Relaxed structures from a DFT study of Zn in place of Al at the 180° domain wall on (11-20) in wurtzite AlN

They can include metastable forms and reference structures, such as a clean host or a free molecule. Learned potentials proposed many of the starting structures, and made any amorphous part.

The defect with the wall at one place (Al119N120Zn, charge -1), relaxed in r2SCAN+rVV10:
240
Lattice="9.9454 0 0 0 10.7515 0 -0.0003 2.6871 23.3518" pbc="T T T"
N 2.793 2.966 0.814
Al 4.708 2.979 0.822
N 7.765 2.966 0.814
Al 9.68 2.979 0.821
N 0.307 4.743 0.815
Al 2.222 4.73 0.822
N 5.279 4.743 0.815
Al 7.194 4.73 0.822
N 2.793 8.342 0.815
N 7.765 8.342 0.816
Al 4.708 8.355 0.822
Al 9.68 8.355 0.822
N 0.307 10.118 0.812
Al 2.222 10.106 0.821
N 5.279 10.118 0.815
Al 7.194 10.106 0.821
N 2.803 0.274 2.344
Al 4.693 0.273 2.344
N 7.775 0.275 2.345
Al 9.666 0.273 2.34
N 0.316 2.059 2.344
Al 2.207 2.06 2.343
N 5.289 2.059 2.346
Al 7.18 2.06 2.343
N 2.803 5.65 2.346
Al 4.693 5.649 2.344
Al 9.666 5.649 2.343
N 7.775 5.65 2.346
N 0.317 7.434 2.345
Al 2.207 7.436 2.344
N 5.289 7.434 2.347
Al 7.18 7.436 2.345
N 2.798 2.958 3.893
Al 4.695 2.959 3.901
N 7.77 2.958 3.892
Al 9.668 2.96 3.899
Al 2.209 4.75 3.901
N 0.312 4.751 3.892
N 5.284 4.751 3.894
Al 7.182 4.75 3.901
N 2.798 8.333 3.893
Al 4.696 8.335 3.902
N 7.771 8.334 3.894
Al 9.669 8.335 3.9
N 0.312 10.126 3.885
Al 2.209 10.126 3.9
N 5.284 10.126 3.893
Al 7.181 10.126 3.901
N 0.312 2.062 5.44
N 5.284 2.062 5.445
N 2.798 5.646 5.445
N 7.771 5.647 5.446
N 0.312 7.436 5.442
N 5.285 7.438 5.447
N 2.801 11.022 5.442
N 7.77 11.023 5.443
Al 9.668 11.022 5.441
Al 2.21 2.061 5.452
Al 7.182 2.063 5.45
Al 4.696 5.646 5.453
Al 9.669 5.645 5.45
Al 2.209 7.439 5.452
Al 7.184 7.44 5.454
Al 4.697 11.021 5.453
N 2.797 2.957 6.996
Al 4.694 2.957 7.004
N 7.771 2.958 6.993
Al 9.669 2.954 7.001
N 0.311 4.745 6.991
Al 2.209 4.747 7.002
N 5.284 4.75 6.998
Al 7.182 4.748 7.002
N 2.799 8.333 6.996
Al 4.696 8.336 7.004
N 7.773 8.334 6.998
Al 9.673 8.337 7.002
N 0.312 10.128 6.971
Al 2.208 10.128 7.004
N 5.288 10.126 6.996
Al 7.186 10.127 7.007
N 0.316 2.062 8.544
N 5.288 2.059 8.546
N 2.805 5.648 8.544
N 7.773 5.65 8.545
N 0.316 7.416 8.533
N 5.293 7.434 8.546
N 2.811 11.025 8.539
N 7.778 11.027 8.547
Al 2.207 2.053 8.563
Al 7.179 2.058 8.556
Al 9.665 5.644 8.55
Al 4.693 5.651 8.558
Al 2.205 7.435 8.558
Al 7.183 7.439 8.562
Al 4.694 11.022 8.563
Al 9.675 11.017 8.551
N 0.337 10.06 9.982
N 2.8 2.97 10.076
Al 4.715 2.982 10.082
N 7.75 2.968 10.07
Al 9.675 2.986 10.082
Al 2.22 4.728 10.077
Al 7.193 4.729 10.079
N 0.307 4.753 10.072
N 5.278 4.751 10.082
N 2.802 8.33 10.075
N 7.767 8.338 10.086
Al 9.689 8.346 10.07
Al 4.709 8.357 10.081
Al 2.207 10.105 10.087
N 5.296 10.114 10.075
Al 7.21 10.114 10.097
Al 2.896 2.029 11.713
Al 7.88 2.045 11.725
N 4.825 2.076 11.715
N 9.756 2.163 11.721
N 2.325 5.649 11.714
N 7.3 5.65 11.717
Al 0.408 5.661 11.723
Al 5.384 5.668 11.723
Al 2.892 7.418 11.716
N 4.81 7.429 11.718
Al 7.874 7.417 11.723
N 9.786 7.424 11.716
Zn 0.374 11.037 11.738
N 2.486 11.003 11.679
Al 5.345 11.041 11.72
N 7.275 11.036 11.732
Al 0.424 2.962 13.24
N 2.32 2.959 13.249
Al 5.398 2.962 13.243
Al 2.909 4.742 13.24
Al 7.889 4.744 13.245
Al 5.397 8.333 13.246
Al 2.913 10.12 13.229
N 7.281 2.967 13.262
N 4.8 4.751 13.252
N 9.778 4.759 13.265
Al 0.418 8.336 13.252
N 2.315 8.328 13.251
N 7.279 8.324 13.252
N 4.812 10.112 13.271
Al 7.881 10.121 13.252
N 9.731 10.058 13.361
Al 2.904 2.055 14.793
N 4.801 2.063 14.803
Al 7.882 2.059 14.798
N 9.779 2.062 14.809
Al 0.425 5.643 14.807
N 2.323 5.64 14.804
Al 5.395 5.646 14.8
N 7.291 5.644 14.805
Al 2.905 7.435 14.797
N 4.803 7.434 14.807
Al 7.886 7.436 14.797
N 9.78 7.421 14.817
Al 0.417 11.012 14.802
N 2.32 11.017 14.801
Al 5.393 11.021 14.803
N 7.281 11.027 14.816
Al 0.421 2.952 16.349
Al 5.395 2.955 16.347
Al 2.909 4.746 16.348
Al 7.881 4.748 16.348
Al 0.418 8.335 16.349
Al 5.394 8.334 16.348
Al 2.904 10.126 16.345
Al 7.885 10.128 16.349
N 2.32 2.955 16.355
N 7.292 2.958 16.359
N 4.806 4.747 16.357
N 9.779 4.744 16.362
N 2.318 8.332 16.356
N 7.293 8.334 16.355
N 4.802 10.123 16.362
N 9.78 10.126 16.38
Al 2.908 2.061 17.9
N 4.806 2.061 17.907
Al 7.881 2.061 17.902
N 9.779 2.061 17.912
Al 0.422 5.644 17.903
N 2.32 5.645 17.906
Al 5.395 5.645 17.901
N 7.293 5.646 17.907
Al 2.908 7.438 17.9
N 4.806 7.436 17.907
Al 7.882 7.438 17.9
N 9.779 7.436 17.911
Al 0.423 11.021 17.911
N 2.321 11.021 17.91
Al 5.394 11.02 17.903
N 7.291 11.022 17.912
Al 0.422 2.959 19.453
N 2.321 2.957 19.459
Al 5.395 2.958 19.451
N 7.293 2.957 19.46
Al 2.909 4.749 19.451
N 4.807 4.75 19.458
Al 7.881 4.749 19.451
N 9.779 4.75 19.461
Al 0.422 8.334 19.453
N 2.32 8.332 19.459
Al 5.395 8.334 19.451
N 7.293 8.333 19.459
Al 2.909 10.124 19.452
N 4.806 10.125 19.461
Al 7.882 10.125 19.453
N 9.779 10.125 19.467
Al 0.425 5.648 21.009
N 2.316 5.649 21.006
Al 5.397 5.648 21.009
N 7.288 5.649 21.007
Al 2.911 7.435 21.008
N 4.802 7.433 21.007
Al 7.884 7.435 21.009
N 9.774 7.433 21.008
Al 0.425 11.024 21.013
N 2.316 11.025 21.008
Al 5.397 11.023 21.01
N 7.288 11.025 21.009
Al 2.911 12.811 21.009
N 4.802 12.809 21.007
Al 7.884 12.811 21.009
N 9.774 12.81 21.008
Al 0.411 2.979 22.53
N 2.326 2.966 22.537
Al 5.383 2.978 22.531
N 7.298 2.966 22.538
Al 2.897 4.729 22.531
N 4.812 4.742 22.538
Al 7.869 4.729 22.531
N 9.784 4.742 22.538
N 2.326 8.341 22.538
N 7.298 8.341 22.538
Al 0.41 8.354 22.532
Al 5.383 8.354 22.531
Al 2.897 10.105 22.532
N 4.812 10.117 22.539
Al 7.869 10.105 22.532
N 9.784 10.117 22.54

The defect with the wall at one place (Al119N120Zn, charge -1), relaxed in r2SCAN+rVV10:
240
Lattice="9.9454 0 0 0 10.7515 0 -0.0003 2.6871 23.3518" pbc="T T T"
N 2.802 2.966 0.817
Al 4.717 2.979 0.824
N 7.774 2.966 0.817
Al 9.689 2.979 0.823
N 0.316 4.743 0.817
Al 2.231 4.73 0.824
N 5.288 4.743 0.817
Al 7.203 4.73 0.824
N 2.802 8.342 0.818
N 7.774 8.342 0.818
Al 4.717 8.354 0.824
Al 9.689 8.355 0.825
N 0.315 10.118 0.815
Al 2.23 10.105 0.823
N 5.288 10.118 0.816
Al 7.203 10.105 0.823
N 2.812 0.274 2.346
Al 4.702 0.273 2.345
N 7.784 0.274 2.347
Al 9.675 0.273 2.342
N 0.325 2.059 2.346
Al 2.216 2.06 2.345
N 5.298 2.059 2.348
Al 7.189 2.06 2.346
N 2.812 5.65 2.348
Al 4.702 5.648 2.346
N 7.784 5.65 2.348
Al 9.675 5.649 2.345
N 0.325 7.434 2.348
Al 2.216 7.436 2.346
N 5.298 7.434 2.348
Al 7.189 7.435 2.347
N 2.807 2.958 3.895
Al 4.705 2.958 3.904
N 7.779 2.958 3.896
Al 9.677 2.959 3.901
Al 2.218 4.75 3.904
Al 7.191 4.749 3.904
N 0.321 4.751 3.894
N 5.293 4.75 3.896
N 2.807 8.333 3.896
Al 4.705 8.334 3.904
N 7.779 8.333 3.897
Al 9.678 8.335 3.903
N 0.321 10.126 3.888
Al 2.218 10.125 3.902
N 5.293 10.126 3.894
Al 7.191 10.125 3.903
N 0.321 2.062 5.442
N 5.294 2.062 5.447
N 2.807 5.647 5.448
N 7.779 5.645 5.448
N 0.321 7.436 5.444
N 5.294 7.437 5.448
N 2.809 11.022 5.443
N 7.779 11.022 5.445
Al 9.677 11.022 5.444
Al 2.219 2.061 5.453
Al 7.191 2.061 5.454
Al 4.705 5.645 5.454
Al 9.678 5.645 5.452
Al 2.218 7.439 5.455
Al 7.192 7.438 5.455
Al 4.706 11.02 5.452
N 2.808 2.959 6.996
Al 4.705 2.955 7.008
N 7.78 2.956 6.999
Al 9.679 2.953 7.005
N 0.321 4.744 6.992
Al 2.219 4.749 7.006
N 5.293 4.748 6.998
Al 7.191 4.746 7.007
N 2.807 8.335 7
Al 4.706 8.335 7.008
N 7.782 8.332 6.999
Al 9.682 8.336 7.006
N 0.32 10.127 6.974
Al 2.215 10.129 7.006
N 5.298 10.124 6.993
Al 7.196 10.126 7.01
N 0.321 2.063 8.546
Al 9.675 5.643 8.548
N 0.32 7.421 8.538
N 5.297 7.434 8.548
N 2.819 11.027 8.539
Al 2.218 2.06 8.556
N 5.298 2.063 8.552
Al 7.196 2.056 8.562
N 2.809 5.644 8.55
Al 4.705 5.646 8.555
N 7.777 5.641 8.551
Al 2.214 7.437 8.558
Al 7.195 7.436 8.559
Al 4.707 11.021 8.552
N 7.78 11.018 8.554
Al 9.683 11.012 8.553
N 0.369 10.059 9.994
N 2.819 2.967 10.093
Al 4.702 2.963 10.112
N 7.78 2.959 10.105
Al 9.676 2.962 10.115
Al 2.211 4.744 10.11
Al 7.191 4.743 10.115
N 0.322 4.759 10.09
N 5.3 4.751 10.103
N 2.821 8.325 10.103
Al 4.703 8.334 10.109
N 7.785 8.328 10.104
Al 9.681 8.336 10.104
Al 2.219 10.121 10.103
N 5.288 10.112 10.084
Al 7.187 10.12 10.126
Al 2.221 2.045 11.63
Al 7.203 2.029 11.642
N 5.274 2.076 11.64
N 0.344 2.163 11.634
N 2.8 5.65 11.638
N 7.775 5.649 11.641
Al 4.716 5.668 11.632
Al 9.692 5.661 11.633
N 0.314 7.424 11.639
Al 2.226 7.417 11.632
N 5.289 7.43 11.637
Al 7.207 7.418 11.639
N 2.826 11.036 11.623
Al 4.756 11.041 11.635
Zn 9.726 11.037 11.617
N 7.614 11.004 11.676
Al 0.426 2.986 13.273
N 2.351 2.968 13.285
Al 5.385 2.982 13.273
N 7.3 2.97 13.278
Al 2.907 4.729 13.276
Al 7.88 4.728 13.278
N 4.822 4.751 13.274
N 9.793 4.753 13.283
Al 0.411 8.346 13.285
N 2.334 8.337 13.269
N 7.297 8.33 13.28
Al 5.39 8.357 13.274
Al 2.89 10.114 13.258
N 4.804 10.113 13.28
Al 7.893 10.105 13.268
N 9.762 10.06 13.373
Al 2.921 2.057 14.799
N 4.811 2.059 14.809
Al 7.893 2.053 14.792
N 9.784 2.062 14.811
Al 0.435 5.644 14.805
N 2.327 5.65 14.81
N 7.295 5.648 14.811
Al 5.407 5.651 14.797
Al 2.917 7.439 14.793
N 4.807 7.434 14.809
Al 7.895 7.435 14.797
N 9.784 7.416 14.822
Al 0.425 11.017 14.804
N 2.322 11.027 14.808
Al 5.406 11.021 14.792
N 7.289 11.025 14.817
Al 2.914 10.127 16.348
Al 0.43 2.954 16.354
N 2.329 2.957 16.362
Al 5.406 2.956 16.351
N 7.303 2.956 16.358
Al 2.918 4.748 16.352
N 4.816 4.749 16.357
Al 7.891 4.747 16.353
N 9.789 4.745 16.364
Al 0.427 8.337 16.353
N 2.327 8.334 16.357
Al 5.404 8.336 16.351
N 7.301 8.333 16.36
N 4.812 10.126 16.359
Al 7.892 10.127 16.351
N 9.788 10.127 16.384
Al 2.918 2.062 17.904
N 4.816 2.062 17.91
Al 7.889 2.06 17.903
N 9.788 2.061 17.915
Al 0.431 5.645 17.905
N 2.329 5.646 17.909
Al 5.404 5.645 17.902
N 7.301 5.646 17.91
Al 2.916 7.439 17.901
N 4.815 7.437 17.909
Al 7.89 7.438 17.903
N 9.788 7.436 17.913
Al 0.431 11.021 17.913
N 2.33 11.022 17.912
Al 5.403 11.02 17.902
N 7.299 11.021 17.913
Al 0.431 2.959 19.455
N 2.329 2.958 19.462
Al 5.405 2.958 19.453
N 7.302 2.957 19.462
Al 2.918 4.749 19.453
Al 7.89 4.749 19.454
N 4.816 4.75 19.46
N 9.788 4.75 19.463
Al 0.431 8.334 19.455
N 2.329 8.333 19.461
Al 5.404 8.334 19.453
N 7.302 8.332 19.462
Al 2.918 10.125 19.454
N 4.815 10.126 19.462
Al 7.89 10.125 19.455
N 9.788 10.126 19.47
Al 0.433 5.648 21.012
N 2.324 5.65 21.009
Al 5.406 5.648 21.01
N 7.297 5.649 21.009
Al 2.92 7.435 21.011
N 4.811 7.434 21.009
Al 7.893 7.435 21.011
N 9.783 7.434 21.011
Al 0.434 11.024 21.015
N 2.325 11.025 21.01
Al 5.406 11.024 21.011
N 7.297 11.025 21.011
Al 2.92 12.811 21.011
N 4.811 12.809 21.009
Al 7.892 12.811 21.011
N 9.783 12.81 21.01
Al 0.419 2.979 22.533
N 2.335 2.966 22.54
Al 5.392 2.978 22.533
N 7.307 2.965 22.54
Al 2.906 4.729 22.533
N 4.821 4.742 22.54
Al 7.878 4.729 22.533
N 9.793 4.742 22.54
N 2.334 8.341 22.54
N 7.307 8.341 22.54
Al 0.419 8.354 22.534
Al 5.392 8.354 22.533
Al 2.906 10.105 22.534
N 4.821 10.117 22.54
Al 7.878 10.105 22.534
N 9.793 10.117 22.543

The defect with the wall at one place (Al119N120Zn, charge -1), relaxed in r2SCAN+rVV10:
240
Lattice="9.9454 0 0 0 10.7515 0 -0.0003 2.6871 23.3518" pbc="T T T"
N 2.802 2.967 0.817
Al 4.717 2.979 0.824
N 7.774 2.966 0.817
Al 9.689 2.98 0.824
N 0.315 4.743 0.817
Al 2.23 4.73 0.824
N 5.288 4.743 0.818
Al 7.203 4.73 0.824
N 2.802 8.342 0.819
N 7.774 8.342 0.818
Al 4.717 8.355 0.825
Al 9.689 8.355 0.825
N 0.315 10.119 0.815
Al 2.23 10.106 0.824
N 5.288 10.119 0.817
Al 7.203 10.106 0.823
N 2.812 0.275 2.347
Al 4.702 0.273 2.346
N 7.784 0.275 2.347
Al 9.675 0.273 2.343
N 0.325 2.059 2.347
Al 2.216 2.06 2.346
N 5.298 2.059 2.348
Al 7.189 2.06 2.346
Al 4.703 5.649 2.347
N 7.784 5.65 2.349
Al 9.675 5.649 2.346
N 2.812 5.65 2.349
N 0.326 7.434 2.348
Al 2.216 7.436 2.347
N 5.298 7.434 2.349
Al 7.189 7.436 2.347
N 2.808 2.958 3.896
Al 4.705 2.958 3.904
N 7.78 2.958 3.896
Al 9.678 2.959 3.903
Al 2.219 4.75 3.904
Al 7.191 4.75 3.904
N 0.321 4.751 3.895
N 5.294 4.75 3.897
N 2.807 8.333 3.897
Al 4.705 8.334 3.905
N 7.78 8.333 3.896
Al 9.678 8.335 3.903
N 0.321 10.126 3.889
Al 2.219 10.126 3.903
N 5.294 10.126 3.895
Al 7.191 10.125 3.902
N 0.322 2.062 5.444
N 5.295 2.061 5.448
N 2.808 5.646 5.449
N 7.78 5.645 5.448
N 0.322 7.436 5.445
N 5.294 7.437 5.449
N 2.809 11.022 5.446
N 7.78 11.022 5.444
Al 9.678 11.022 5.446
Al 2.22 2.061 5.454
Al 7.192 2.062 5.455
Al 4.706 5.645 5.455
Al 9.679 5.645 5.453
Al 2.219 7.439 5.456
Al 7.193 7.438 5.455
Al 4.706 11.02 5.454
N 2.809 2.957 6.998
Al 4.707 2.955 7.009
N 7.781 2.956 6.999
Al 9.68 2.953 7.007
N 0.322 4.744 6.994
Al 2.219 4.748 7.007
N 5.295 4.747 6.999
Al 7.192 4.747 7.006
N 2.808 8.334 7.001
Al 4.706 8.334 7.008
N 7.782 8.333 6.998
Al 9.682 8.336 7.007
N 0.321 10.127 6.976
Al 2.216 10.128 7.008
N 5.298 10.124 6.995
Al 7.196 10.126 7.007
N 0.322 2.062 8.548
N 7.779 5.643 8.549
N 0.321 7.421 8.539
N 5.298 7.434 8.548
N 2.819 11.026 8.543
N 7.781 11.019 8.548
Al 2.219 2.059 8.561
N 5.301 2.062 8.552
Al 7.2 2.058 8.563
N 2.811 5.644 8.551
Al 4.707 5.645 8.558
Al 9.678 5.642 8.551
Al 2.215 7.437 8.561
Al 7.196 7.437 8.559
Al 4.708 11.02 8.556
Al 9.686 11.011 8.558
N 0.365 10.065 10.004
N 2.818 2.96 10.098
Al 4.706 2.96 10.107
N 7.78 2.959 10.106
Al 9.685 2.958 10.117
Al 2.216 4.744 10.106
Al 7.196 4.746 10.108
N 0.32 4.762 10.095
N 5.297 4.754 10.106
N 2.817 8.319 10.107
Al 4.705 8.33 10.106
N 7.78 8.327 10.104
Al 9.685 8.337 10.099
Al 2.217 10.122 10.105
N 5.282 10.116 10.093
Al 7.187 10.125 10.112
Al 2.213 2.059 11.665
N 5.286 2.074 11.658
Al 7.183 2.05 11.664
N 0.366 2.168 11.658
N 2.81 5.644 11.659
Al 4.702 5.648 11.663
N 7.786 5.646 11.658
Al 9.679 5.645 11.662
N 0.323 7.429 11.658
Al 2.213 7.435 11.663
N 5.303 7.431 11.657
Al 7.194 7.436 11.663
N 2.824 11.022 11.659
Al 4.72 11.022 11.665
N 7.647 11.02 11.657
Zn 9.661 11.023 11.657
N 2.812 2.973 13.201
Al 4.717 2.982 13.185
N 7.77 2.965 13.196
Al 9.693 2.978 13.179
Al 2.221 4.726 13.185
N 5.291 4.747 13.193
Al 7.207 4.727 13.185
N 0.307 4.755 13.206
N 2.812 8.331 13.189
N 7.765 8.333 13.198
Al 4.716 8.351 13.184
Al 9.687 8.354 13.19
Al 2.216 10.101 13.186
N 5.271 10.111 13.21
Al 7.197 10.105 13.182
N 0.344 10.058 13.286
Al 2.911 2.046 14.826
Al 7.88 2.034 14.821
N 4.827 2.058 14.828
N 9.792 2.053 14.831
N 7.302 5.649 14.83
Al 0.415 5.666 14.833
N 2.333 5.654 14.829
Al 5.39 5.665 14.826
Al 2.902 7.419 14.822
N 4.819 7.427 14.83
Al 7.874 7.414 14.827
N 9.78 7.417 14.838
Al 0.426 11.035 14.835
N 2.352 11.04 14.837
Al 5.384 11.039 14.828
N 7.298 11.026 14.833
Al 0.432 2.957 16.347
Al 5.409 2.959 16.347
Al 2.918 4.748 16.348
Al 7.893 4.744 16.348
Al 0.429 8.34 16.343
Al 5.405 8.337 16.348
Al 2.92 10.127 16.349
Al 7.893 10.124 16.348
N 2.324 2.964 16.363
N 7.298 2.959 16.36
N 4.81 4.745 16.36
N 9.782 4.742 16.365
N 2.322 8.339 16.357
N 7.295 8.336 16.362
N 4.81 10.12 16.367
N 9.781 10.124 16.379
Al 2.917 2.062 17.905
N 4.815 2.063 17.909
Al 7.891 2.061 17.905
N 9.788 2.063 17.913
Al 0.43 5.647 17.906
N 2.328 5.647 17.909
Al 5.403 5.646 17.904
N 7.301 5.645 17.909
Al 2.914 7.439 17.902
N 4.813 7.438 17.91
Al 7.89 7.437 17.905
N 9.788 7.438 17.91
Al 0.431 11.022 17.913
N 2.329 11.022 17.914
Al 5.404 11.022 17.907
N 7.3 11.021 17.913
Al 0.431 2.959 19.454
N 2.329 2.958 19.462
Al 5.403 2.958 19.453
N 7.301 2.958 19.461
Al 7.889 4.75 19.453
Al 2.917 4.75 19.453
N 4.815 4.75 19.461
N 9.787 4.751 19.462
Al 0.43 8.335 19.454
N 2.328 8.334 19.461
Al 5.403 8.334 19.453
N 7.301 8.333 19.461
Al 2.917 10.126 19.456
N 4.815 10.126 19.464
Al 7.89 10.125 19.455
N 9.787 10.126 19.468
Al 0.433 5.649 21.012
Al 5.406 5.648 21.011
N 7.296 5.65 21.009
N 2.324 5.65 21.009
Al 2.919 7.436 21.011
N 4.81 7.434 21.009
Al 7.892 7.435 21.011
N 9.783 7.434 21.01
Al 0.433 11.024 21.015
N 2.324 11.026 21.012
Al 5.406 11.024 21.013
N 7.296 11.025 21.011
Al 2.92 12.812 21.012
N 4.81 12.81 21.009
Al 7.892 12.811 21.011
N 9.783 12.81 21.01
Al 0.419 2.979 22.533
N 2.334 2.966 22.54
Al 5.391 2.979 22.533
N 7.306 2.966 22.54
Al 2.905 4.73 22.534
N 4.821 4.742 22.54
Al 7.878 4.729 22.533
N 9.793 4.743 22.54
N 2.334 8.341 22.54
N 7.307 8.341 22.54
Al 0.419 8.354 22.534
Al 5.391 8.354 22.534
Al 2.906 10.105 22.535
N 4.821 10.118 22.541
Al 7.878 10.105 22.534
N 9.793 10.118 22.542

The defect with the wall at one place (Al119N120Zn, charge -1), relaxed in r2SCAN+rVV10:
240
Lattice="9.9454 0 0 0 10.7515 0 -0.0003 2.6871 23.3518" pbc="T T T"
N 2.801 2.967 0.817
Al 4.716 2.979 0.824
N 7.773 2.967 0.817
Al 9.688 2.979 0.823
N 0.314 4.743 0.817
Al 2.229 4.73 0.824
N 5.287 4.743 0.818
Al 7.202 4.73 0.824
N 2.801 8.342 0.818
N 7.773 8.342 0.818
Al 4.716 8.354 0.825
Al 9.688 8.355 0.825
N 0.314 10.119 0.815
Al 2.229 10.106 0.823
N 5.287 10.118 0.817
Al 7.201 10.106 0.823
N 2.812 0.275 2.347
Al 4.702 0.273 2.346
N 7.784 0.275 2.347
Al 9.675 0.274 2.343
N 0.325 2.059 2.347
Al 2.216 2.06 2.346
N 5.298 2.059 2.348
Al 7.189 2.06 2.346
Al 4.702 5.649 2.347
Al 9.675 5.649 2.346
N 2.812 5.65 2.349
N 7.784 5.65 2.348
N 0.325 7.434 2.348
Al 2.216 7.436 2.347
N 5.298 7.434 2.349
Al 7.188 7.436 2.347
N 2.808 2.958 3.896
Al 4.705 2.958 3.904
N 7.78 2.958 3.896
Al 9.678 2.96 3.903
Al 7.192 4.75 3.904
N 0.321 4.751 3.895
Al 2.219 4.75 3.904
N 5.294 4.751 3.897
N 2.808 8.333 3.897
Al 4.705 8.334 3.905
N 7.78 8.333 3.897
Al 9.679 8.335 3.904
N 0.321 10.127 3.889
Al 2.219 10.126 3.904
N 5.294 10.126 3.895
Al 7.191 10.126 3.903
N 0.323 2.062 5.444
N 5.295 2.062 5.448
N 2.809 5.647 5.449
N 7.781 5.646 5.448
N 0.322 7.437 5.446
N 5.295 7.437 5.449
N 2.81 11.022 5.446
N 7.781 11.023 5.444
Al 9.679 11.022 5.447
Al 2.221 2.062 5.455
Al 7.193 2.062 5.455
Al 4.707 5.645 5.455
Al 9.68 5.645 5.454
Al 2.22 7.439 5.457
Al 7.194 7.439 5.456
Al 4.707 11.021 5.454
N 2.811 2.958 6.998
Al 4.708 2.955 7.009
N 7.783 2.957 6.999
Al 9.681 2.953 7.008
N 0.324 4.745 6.994
Al 2.221 4.748 7.008
N 5.296 4.748 6.999
Al 7.194 4.747 7.007
N 2.81 8.335 7.002
Al 4.708 8.335 7.009
N 7.784 8.333 6.999
Al 9.684 8.337 7.008
N 0.322 10.128 6.978
Al 2.217 10.129 7.009
N 5.3 10.124 6.995
Al 7.198 10.127 7.008
N 0.324 2.063 8.549
N 7.781 5.644 8.55
N 0.323 7.422 8.54
N 5.3 7.434 8.549
N 2.821 11.026 8.544
N 7.783 11.02 8.549
Al 2.221 2.059 8.561
N 5.303 2.062 8.552
Al 7.202 2.058 8.563
N 2.813 5.644 8.551
Al 4.709 5.646 8.558
Al 9.68 5.644 8.552
Al 2.218 7.438 8.562
Al 7.198 7.438 8.559
Al 4.709 11.021 8.556
Al 9.688 11.012 8.56
N 0.367 10.067 10.008
N 2.821 2.961 10.097
Al 4.71 2.959 10.109
N 7.783 2.96 10.105
Al 9.688 2.958 10.119
Al 2.219 4.746 10.109
Al 7.2 4.748 10.111
N 0.323 4.763 10.095
N 5.301 4.754 10.105
N 2.821 8.321 10.107
Al 4.71 8.33 10.109
N 7.783 8.329 10.104
Al 9.689 8.338 10.104
Al 2.219 10.123 10.109
N 5.286 10.115 10.091
Al 7.191 10.127 10.115
Al 2.219 2.061 11.659
N 5.284 2.079 11.661
Al 7.189 2.054 11.659
N 0.366 2.173 11.661
N 2.81 5.64 11.661
Al 4.709 5.646 11.659
N 7.785 5.644 11.662
Al 9.686 5.644 11.659
N 0.324 7.434 11.662
Al 2.22 7.437 11.659
N 5.303 7.435 11.661
Al 7.202 7.44 11.659
N 2.826 11.019 11.661
Al 4.729 11.02 11.659
N 7.644 11.019 11.662
Zn 9.667 11.018 11.661
N 2.822 2.965 13.223
Al 4.704 2.962 13.216
N 7.786 2.964 13.214
Al 9.683 2.96 13.205
Al 2.214 4.743 13.216
N 5.303 4.75 13.213
Al 7.194 4.745 13.214
N 0.325 4.758 13.225
N 2.823 8.324 13.213
Al 4.704 8.332 13.216
N 7.786 8.332 13.216
Al 9.683 8.339 13.223
Al 2.216 10.121 13.218
N 5.288 10.111 13.227
Al 7.184 10.123 13.211
N 0.37 10.061 13.317
Al 2.225 2.04 14.733
Al 7.21 2.038 14.732
N 5.296 2.054 14.745
N 2.804 5.654 14.747
Al 4.717 5.665 14.736
Al 9.685 5.661 14.743
Al 2.223 7.417 14.733
Al 7.206 7.417 14.736
Al 4.719 11.042 14.738
Al 9.692 11.031 14.736
N 0.311 2.054 14.751
N 7.769 5.65 14.751
N 0.31 7.413 14.76
N 5.291 7.426 14.75
N 2.816 11.038 14.752
N 7.77 11.025 14.752
Al 0.414 2.974 16.377
N 2.329 2.966 16.38
Al 5.392 2.974 16.374
N 7.305 2.963 16.38
Al 2.902 4.728 16.375
N 4.818 4.739 16.378
Al 7.873 4.726 16.379
N 9.786 4.737 16.385
N 2.33 8.345 16.377
N 7.304 8.34 16.381
Al 0.413 8.358 16.374
Al 5.39 8.353 16.376
Al 2.902 10.109 16.374
N 4.819 10.116 16.384
Al 7.875 10.106 16.38
N 9.782 10.119 16.399
Al 2.915 2.06 17.898
Al 0.429 5.648 17.899
N 2.321 5.65 17.909
Al 5.402 5.647 17.899
N 7.292 5.649 17.912
Al 2.914 7.437 17.896
N 4.806 7.433 17.91
Al 7.89 7.435 17.9
N 9.78 7.433 17.912
Al 0.429 11.023 17.906
N 2.321 11.026 17.913
Al 5.402 11.023 17.902
N 7.291 11.026 17.916
N 4.807 12.809 17.91
Al 7.889 12.809 17.901
N 9.78 12.809 17.915
Al 0.428 2.959 19.456
N 2.326 2.957 19.46
Al 5.4 2.958 19.454
N 7.298 2.957 19.461
Al 2.914 4.749 19.453
Al 7.887 4.749 19.455
N 4.812 4.751 19.46
N 9.785 4.752 19.461
Al 0.428 8.335 19.455
N 2.325 8.332 19.459
Al 5.4 8.334 19.454
N 7.298 8.332 19.46
Al 2.914 10.125 19.455
N 4.811 10.126 19.462
Al 7.887 10.124 19.456
N 9.784 10.126 19.467
Al 0.43 5.648 21.011
N 2.321 5.65 21.008
Al 5.403 5.648 21.01
N 7.294 5.65 21.009
Al 2.917 7.436 21.009
N 4.808 7.434 21.009
Al 7.889 7.436 21.011
N 9.78 7.434 21.01
Al 0.431 11.024 21.014
N 2.322 11.026 21.01
Al 5.403 11.023 21.011
N 7.294 11.025 21.011
Al 2.917 12.812 21.01
N 4.808 12.809 21.009
Al 7.889 12.811 21.011
N 9.78 12.81 21.01
Al 0.417 2.979 22.533
N 2.333 2.966 22.54
Al 5.39 2.978 22.533
N 7.305 2.966 22.54
Al 2.904 4.73 22.533
N 4.819 4.742 22.54
Al 7.876 4.73 22.533
N 9.791 4.742 22.54
N 2.333 8.341 22.54
N 7.305 8.341 22.54
Al 0.417 8.354 22.534
Al 5.39 8.354 22.534
Al 2.904 10.105 22.534
N 4.819 10.117 22.541
Al 7.876 10.105 22.534
N 9.791 10.118 22.542
